Relaxed structures: Fm-3m RbI(100) on P42/nmc HfO2(100)

2 cells of RbI(100) on 3 of HfO2(100), with [011] along [001]; the film is strained by +3.4% and −0.4% in the plane and +0.0% along its normal. The learned potential PET-MAD placed the film on the substrate, for up to three pairs of terminations. DFT then relaxed up to 6 Å on each side of the interface, with the rest of the substrate held and the rest of the film rigid, and the same atoms of each slab alone.

The interface (33 Hf, 10 I, 66 O and 10 Rb atoms), relaxed in r2SCAN+rVV10:
119
Lattice="0 5.1523 0 -10.6927 0 0 0 0 50.4" pbc="T T F"
O -8.911 0.911 7.49
O -5.347 0.911 7.49
O -1.782 0.911 7.49
O -8.912 3.343 7.556
O -5.348 3.343 7.556
O -1.783 3.343 7.556
Hf -7.129 2.046 7.83
Hf -3.565 2.046 7.83
Hf -0.001 2.046 7.83
Hf -8.91 4.676 9.095
Hf -5.346 4.676 9.095
Hf -1.782 4.676 9.095
O -10.692 0.693 9.342
O -7.127 0.693 9.342
O -3.563 0.693 9.342
O -7.129 3.313 9.389
O -3.565 3.313 9.389
O -0.001 3.313 9.389
O -8.912 4.135 11.155
O -5.348 4.135 11.155
O -1.784 4.135 11.155
O -8.91 1.568 11.311
O -5.346 1.568 11.311
O -1.782 1.568 11.311
Hf -10.691 2.522 11.322
Hf -7.126 2.522 11.322
Hf -3.562 2.522 11.322
Hf -8.911 0 12.995
Hf -5.346 0 12.995
Hf -1.782 0 12.995
O -7.128 1.038 12.995
O -3.564 1.038 12.995
O 0 1.038 12.995
O -7.128 3.615 12.995
O -3.564 3.615 12.995
O 0 3.615 12.995
O -8.911 1.538 14.777
O -5.346 1.538 14.777
O -1.782 1.538 14.777
Hf -7.128 2.576 14.777
Hf -3.564 2.576 14.777
Hf 0 2.576 14.777
O -8.911 4.114 14.777
O -5.346 4.114 14.777
O -1.782 4.114 14.777
Hf -8.911 0 16.559
Hf -5.346 0 16.559
Hf -1.782 0 16.559
O -7.128 1.038 16.559
O -3.564 1.038 16.559
O 0 1.038 16.559
O -7.128 3.615 16.559
O -3.564 3.615 16.559
O 0 3.615 16.559
O -8.911 1.538 18.341
O -5.346 1.538 18.341
O -1.782 1.538 18.341
Hf -7.128 2.576 18.341
Hf -3.564 2.576 18.341
Hf 0 2.576 18.341
O -8.911 4.114 18.341
O -5.346 4.114 18.341
O -1.782 4.114 18.341
Hf -8.911 0 20.123
Hf -5.346 0 20.123
Hf -1.782 0 20.123
O -7.128 1.038 20.123
O -3.564 1.038 20.123
O 0 1.038 20.123
O -7.128 3.615 20.123
O -3.564 3.615 20.123
O 0 3.615 20.123
O -8.91 1.567 21.826
O -5.364 1.567 21.815
O -1.762 1.561 21.818
Hf -10.681 2.542 21.824
Hf -7.137 2.544 21.824
Hf -3.561 2.488 21.789
O -5.403 4.135 21.937
O -1.733 4.128 21.936
O -8.912 4.139 21.983
O -3.566 0.781 23.624
O -3.567 3.414 23.627
O -10.68 0.74 23.83
O -7.141 0.741 23.832
O -7.126 3.348 23.773
O -0.004 3.348 23.771
Hf -5.353 4.748 23.95
Hf -1.778 4.749 23.947
Hf -8.911 4.731 24.039
Hf -3.565 2.131 25.153
Hf -7.102 2.107 25.374
Hf -0.029 2.107 25.371
O -1.864 0.97 25.549
O -5.257 3.444 25.52
O -1.874 3.445 25.516
O -5.266 0.969 25.554
O -8.913 3.43 25.617
O -8.912 0.979 25.665
Rb -3.588 4.728 27.888
Rb -8.924 4.736 28.184
I -6.471 2.17 28.425
I -0.683 2.171 28.422
I -3.575 4.719 31.764
I -8.92 4.72 31.94
Rb -6.258 2.142 31.975
Rb -0.889 2.142 31.973
I -6.246 2.135 35.565
I -0.9 2.135 35.565
Rb -8.919 4.711 35.565
Rb -3.573 4.711 35.565
Rb -6.235 2.145 39.228
Rb -0.889 2.145 39.228
I -8.925 4.713 39.221
I -3.579 4.713 39.221
I -6.247 2.139 42.89
I -0.9 2.139 42.89
Rb -8.918 4.715 42.862
Rb -3.572 4.715 42.862

The strained slab of Fm-3m RbI(100) alone (10 I and 10 Rb atoms), relaxed in r2SCAN+rVV10:
20
Lattice="0 5.1523 0 -10.6927 0 0 0 0 28" pbc="T T F"
I -6.27 2.146 6.67
I -0.927 2.145 6.671
Rb -8.942 4.718 6.709
Rb -3.596 4.71 6.716
Rb -6.254 2.142 10.342
Rb -0.904 2.139 10.34
I -8.923 4.718 10.349
I -3.585 4.716 10.353
I -6.246 2.129 14.005
I -0.899 2.129 14.005
Rb -8.919 4.705 14.005
Rb -3.572 4.705 14.005
Rb -6.235 2.139 17.667
Rb -0.888 2.139 17.667
I -8.925 4.707 17.66
I -3.578 4.707 17.66
I -6.246 2.133 21.33
I -0.9 2.133 21.33
Rb -8.918 4.71 21.301
Rb -3.571 4.71 21.301
